Relaxed surfaces of NaO18Rh9Cu6 (P31m)

Miller indices refer to the conventional cell with roughly a = 5.3 Å, c = 16.9 Å. A slab's termination, or an adsorbate's site, needn't be the most stable one. Unless it was free, the lattice is the bulk crystal's, which may come from another functional.

A (11-20) slab (24 Cu, 4 Na, 72 O and 36 Rh atoms, net moment 0.8 μB), relaxed in r2SCAN with the first 68 atoms held:
136
Lattice="9.2181 0 0 0 16.9258 0 0 0 28.1632" pbc="T T F"
Na 4.609 0.038 11.853
O 1.536 3.767 11.853
O 4.609 3.755 11.853
O 7.682 3.767 11.853
Cu 1.536 5.587 11.853
Cu 4.609 5.58 11.853
Cu 7.682 5.587 11.853
O 1.536 7.413 11.853
O 4.609 7.409 11.853
O 7.682 7.413 11.853
Rh 1.536 14.148 11.853
Rh 4.609 14.083 11.853
Rh 7.682 14.148 11.853
O 3.086 1.782 12.732
O 6.132 1.782 12.732
Rh 0 8.431 12.74
Rh 3.073 8.431 12.74
Rh 6.145 8.431 12.74
O 3.099 15.076 12.724
O 6.119 15.076 12.724
O 0 1.782 12.755
O 0 15.076 12.77
Rh 1.542 2.735 13.623
Rh 4.609 2.735 13.633
Rh 7.676 2.735 13.623
O 1.538 9.45 13.626
O 4.609 9.45 13.629
O 7.68 9.45 13.626
Cu 1.564 11.276 13.611
Cu 7.654 11.276 13.611
O 1.561 13.098 13.612
O 7.657 13.098 13.612
Cu 4.609 11.276 13.659
O 4.609 13.098 13.655
Na 0 0.038 14.514
O 0 3.755 14.514
O 3.073 3.767 14.514
O 6.145 3.767 14.514
Cu 0 5.58 14.514
Cu 3.073 5.587 14.514
Cu 6.145 5.587 14.514
O 0 7.409 14.514
O 3.073 7.413 14.514
O 6.145 7.413 14.514
Rh 0 14.083 14.514
Rh 3.073 14.148 14.514
Rh 6.145 14.148 14.514
O 1.523 1.782 15.393
O 4.609 1.782 15.416
O 7.695 1.782 15.393
Rh 1.536 8.431 15.401
Rh 4.609 8.431 15.401
Rh 7.682 8.431 15.401
O 1.51 15.076 15.385
O 4.609 15.076 15.431
O 7.708 15.076 15.385
Rh 0 2.735 16.294
Rh 3.067 2.735 16.284
Rh 6.151 2.735 16.284
O 0 9.45 16.29
O 3.071 9.45 16.287
O 6.147 9.45 16.287
Cu 0 11.276 16.32
Cu 3.045 11.276 16.272
Cu 6.173 11.276 16.272
O 0 13.098 16.316
O 3.048 13.098 16.273
O 6.17 13.098 16.273
O 3.071 1.944 7.483
O 6.147 1.944 7.483
O 0 1.675 7.634
Rh 1.535 2.685 8.312
Rh 4.609 2.673 8.324
Rh 7.683 2.685 8.312
O 0 3.798 9.176
O 3.082 3.807 9.186
O 6.136 3.807 9.186
Na 0 0.178 9.334
O 0 7.407 9.304
O 3.073 7.412 9.305
O 6.145 7.412 9.305
Cu 0 5.609 9.389
Cu 3.083 5.615 9.387
Cu 6.135 5.615 9.387
O 1.536 1.783 10.076
O 4.609 1.771 10.104
O 7.682 1.783 10.076
Rh 1.535 8.389 10.1
Rh 4.609 8.39 10.1
Rh 7.683 8.389 10.1
Rh 0 2.765 10.967
Rh 3.074 2.76 10.961
Rh 6.144 2.76 10.961
O 0 9.495 10.992
O 3.069 9.487 10.99
O 6.149 9.487 10.99
O 3.055 13.135 11.02
O 6.164 13.135 11.02
O 0 13.163 11.024
Cu 3.042 11.326 11.147
Cu 6.176 11.326 11.147
Cu 0 11.343 11.151
Na 4.609 16.86 16.709
Cu 1.536 5.538 16.98
Cu 4.609 5.528 16.985
Cu 7.682 5.538 16.98
O 1.542 3.729 17.103
O 4.609 3.715 17.108
O 7.676 3.729 17.103
O 1.535 7.378 17.151
O 4.609 7.372 17.152
O 7.683 7.378 17.151
Rh 1.531 14.123 17.175
Rh 4.609 14.055 17.175
Rh 7.687 14.123 17.175
Rh 0 8.479 18.042
Rh 3.072 8.475 18.04
Rh 6.146 8.475 18.04
O 0 15.087 18.043
O 3.102 15.077 18.023
O 6.116 15.077 18.023
Cu 1.54 11.263 18.744
Cu 7.678 11.263 18.744
O 1.537 9.464 18.831
O 4.609 9.451 18.838
O 7.681 9.464 18.831
Cu 4.609 11.247 18.775
O 1.541 13.077 18.959
O 4.609 13.056 18.983
O 7.677 13.077 18.959
Rh 0 14.204 19.804
Rh 3.072 14.21 19.808
Rh 6.146 14.21 19.808
O 1.536 14.967 20.626
O 4.609 14.964 20.632
O 7.682 14.967 20.626

A (11-20) slab (24 Cu, 4 Na, 72 O and 36 Rh atoms, net moment 0.6 μB), relaxed in r2SCAN with the first 68 atoms held:
136
Lattice="9.2181 0 0 0 16.9258 0 0 0 28.1632" pbc="T T F"
Na 4.609 0.038 11.853
O 1.536 3.767 11.853
O 4.609 3.755 11.853
O 7.682 3.767 11.853
Cu 1.536 5.587 11.853
Cu 4.609 5.58 11.853
Cu 7.682 5.587 11.853
O 1.536 7.413 11.853
O 4.609 7.409 11.853
O 7.682 7.413 11.853
Rh 1.536 14.148 11.853
Rh 4.609 14.083 11.853
Rh 7.682 14.148 11.853
O 3.086 1.782 12.732
O 6.132 1.782 12.732
Rh 0 8.431 12.74
Rh 3.073 8.431 12.74
Rh 6.145 8.431 12.74
O 3.099 15.076 12.724
O 6.119 15.076 12.724
O 0 1.782 12.755
O 0 15.076 12.77
Rh 1.542 2.735 13.623
Rh 4.609 2.735 13.633
Rh 7.676 2.735 13.623
O 1.538 9.45 13.626
O 4.609 9.45 13.629
O 7.68 9.45 13.626
Cu 1.564 11.276 13.611
Cu 7.654 11.276 13.611
O 1.561 13.098 13.612
O 7.657 13.098 13.612
Cu 4.609 11.276 13.659
O 4.609 13.098 13.655
Na 0 0.038 14.514
O 0 3.755 14.514
O 3.073 3.767 14.514
O 6.145 3.767 14.514
Cu 0 5.58 14.514
Cu 3.073 5.587 14.514
Cu 6.145 5.587 14.514
O 0 7.409 14.514
O 3.073 7.413 14.514
O 6.145 7.413 14.514
Rh 0 14.083 14.514
Rh 3.073 14.148 14.514
Rh 6.145 14.148 14.514
O 1.523 1.782 15.393
O 4.609 1.782 15.416
O 7.695 1.782 15.393
Rh 1.536 8.431 15.401
Rh 4.609 8.431 15.401
Rh 7.682 8.431 15.401
O 1.51 15.076 15.385
O 4.609 15.076 15.431
O 7.708 15.076 15.385
Rh 0 2.735 16.294
Rh 3.067 2.735 16.284
Rh 6.151 2.735 16.284
O 0 9.45 16.29
O 3.071 9.45 16.287
O 6.147 9.45 16.287
Cu 0 11.276 16.32
Cu 3.045 11.276 16.272
Cu 6.173 11.276 16.272
O 0 13.098 16.316
O 3.048 13.098 16.273
O 6.17 13.098 16.273
O 0 1.912 7.508
O 3.07 1.91 7.506
O 6.148 1.91 7.506
Rh 1.535 2.668 8.332
Rh 4.609 2.654 8.33
Rh 7.683 2.668 8.332
O 0 3.796 9.186
O 3.076 3.798 9.172
O 6.142 3.798 9.172
O 0 7.404 9.307
O 3.073 7.406 9.306
O 6.146 7.406 9.306
Cu 0 5.607 9.395
Cu 3.076 5.609 9.386
Cu 6.143 5.609 9.386
O 1.538 1.794 10.1
O 4.609 1.775 10.113
O 7.68 1.794 10.1
Rh 1.536 8.387 10.1
Rh 4.609 8.387 10.1
Rh 7.682 8.387 10.1
Rh 0 2.745 10.966
Rh 3.066 2.761 10.962
Rh 6.152 2.761 10.962
O 0 9.491 10.991
O 3.071 9.485 10.989
O 6.147 9.485 10.989
O 3.058 13.129 11.028
O 6.16 13.129 11.028
O 0 13.147 11.052
Cu 0 11.334 11.173
Cu 3.045 11.323 11.154
Cu 6.173 11.323 11.154
Na 4.609 16.855 16.683
Cu 1.536 5.532 16.994
Cu 4.609 5.527 16.989
Cu 7.682 5.532 16.994
O 1.54 3.72 17.124
O 4.609 3.713 17.115
O 7.679 3.72 17.124
O 4.609 7.371 17.15
O 1.537 7.373 17.151
O 7.681 7.373 17.151
Rh 1.538 14.122 17.179
Rh 4.609 14.058 17.178
Rh 7.68 14.122 17.179
Rh 0 8.473 18.042
Rh 3.074 8.474 18.041
Rh 6.144 8.474 18.041
O 3.105 15.087 18.019
O 6.113 15.087 18.019
O 0 15.086 18.094
Cu 1.567 11.246 18.742
Cu 7.652 11.246 18.742
O 1.538 9.45 18.838
O 4.609 9.461 18.833
O 7.68 9.45 18.838
Cu 4.609 11.263 18.776
O 1.577 13.053 18.949
O 7.642 13.053 18.949
O 4.609 13.075 18.992
Rh 0 14.104 19.799
Rh 3.069 14.234 19.806
Rh 6.15 14.234 19.806
Na 0 16.768 19.963
O 4.609 14.994 20.627
O 1.506 15.108 20.553
O 7.712 15.108 20.553
